Relaxed crystal structures

Ti2BeB3 (Imma), relaxed in r2SCAN:
{"group": "Imma", "cell": {"a": 3.015, "b": 3.287, "c": 22.145}, "sites": [["Ti", "4e", 0, 0.25, 0.0734], ["Ti", "4e", 0, 0.25, 0.3094], ["Be", "4e", 0, 0.25, 0.5255], ["B", "4e", 0, 0.25, 0.6117], ["B", "4e", 0, 0.25, 0.8489], ["B", "4e", 0, 0.25, 0.7696]]}

Ti5Be2B8 (Amm2), relaxed in r2SCAN:
{"group": "Amm2", "cell": {"a": 3.202, "b": 15.53, "c": 5.399}, "sites": [["Ti", "2a", 0, 0, 0], ["Ti", "4d", 0, 0.2014, -0.0063], ["Ti", "4d", 0, 0.3994, -0.0118], ["Be", "4e", 0.5, 0.3992, 0.326], ["B", "2b", 0.5, 0, 0.3281], ["B", "4e", 0.5, 0.1997, 0.3255], ["B", "2b", 0.5, 0, 0.6472], ["B", "4e", 0.5, 0.2048, 0.6519], ["B", "4e", 0.5, 0.4004, 0.6713]]}

Ti5VBe2B10 (Amm2), relaxed in r2SCAN:
{"group": "Amm2", "cell": {"a": 6.346, "b": 9.248, "c": 5.337}, "sites": [["V", "2a", 0, 0, 0.6625], ["Ti", "4d", 0, 0.3314, 0.6684], ["Ti", "2b", 0.5, 0, 0.6633], ["Ti", "4e", 0.5, 0.3313, 0.6679], ["Be", "4c", 0.2465, 0, -0.0016], ["B", "8f", 0.2475, 0.3336, 0.0007], ["B", "4c", 0.2458, 0, 0.348], ["B", "8f", 0.2478, 0.1728, 0.8264]]}

Ti5Be2B8 (Cmmm), relaxed in r2SCAN:
{"group": "Cmmm", "cell": {"a": 3.274, "b": 27.379, "c": 3.017}, "sites": [["Ti", "2a", 0, 0, 0], ["Ti", "4i", 0, 0.1905, 0], ["Ti", "4j", 0, 0.096, 0.5], ["Be", "4j", 0, 0.2707, 0.5], ["B", "4i", 0, 0.3723, 0], ["B", "4i", 0, 0.4364, 0], ["B", "4j", 0, 0.3403, 0.5], ["B", "4j", 0, 0.4681, 0.5]]}

Ti5Be2B8 (Cmmm), relaxed in r2SCAN:
{"group": "Cmmm", "cell": {"a": 15.613, "b": 5.366, "c": 3.209}, "sites": [["Ti", "2a", 0, 0, 0], ["Ti", "4g", 0.2011, 0, 0], ["Ti", "4g", 0.3946, 0, 0], ["Be", "4j", 0, 0.3221, 0.5], ["B", "8q", 0.1054, 0.162, 0.5], ["B", "8q", 0.2011, 0.3337, 0.5]]}

Ti5Be2B8 (P2/m), relaxed in r2SCAN:
{"group": "P2/m", "cell": {"a": 5.389, "b": 3.205, "c": 8.226, "beta": 109.07}, "sites": [["Ti", "1a", 0, 0, 0], ["Ti", "2m", 0.1961, 0, 0.4023], ["Ti", "2m", 0.3985, 0, 0.7986], ["Be", "2n", 0.2642, 0.5, 0.1998], ["B", "2n", 0.3352, 0.5, 0.9921], ["B", "2n", 0.5412, 0.5, 0.407], ["B", "2n", 0.9192, 0.5, 0.2027], ["B", "2n", 0.1354, 0.5, 0.5976]]}
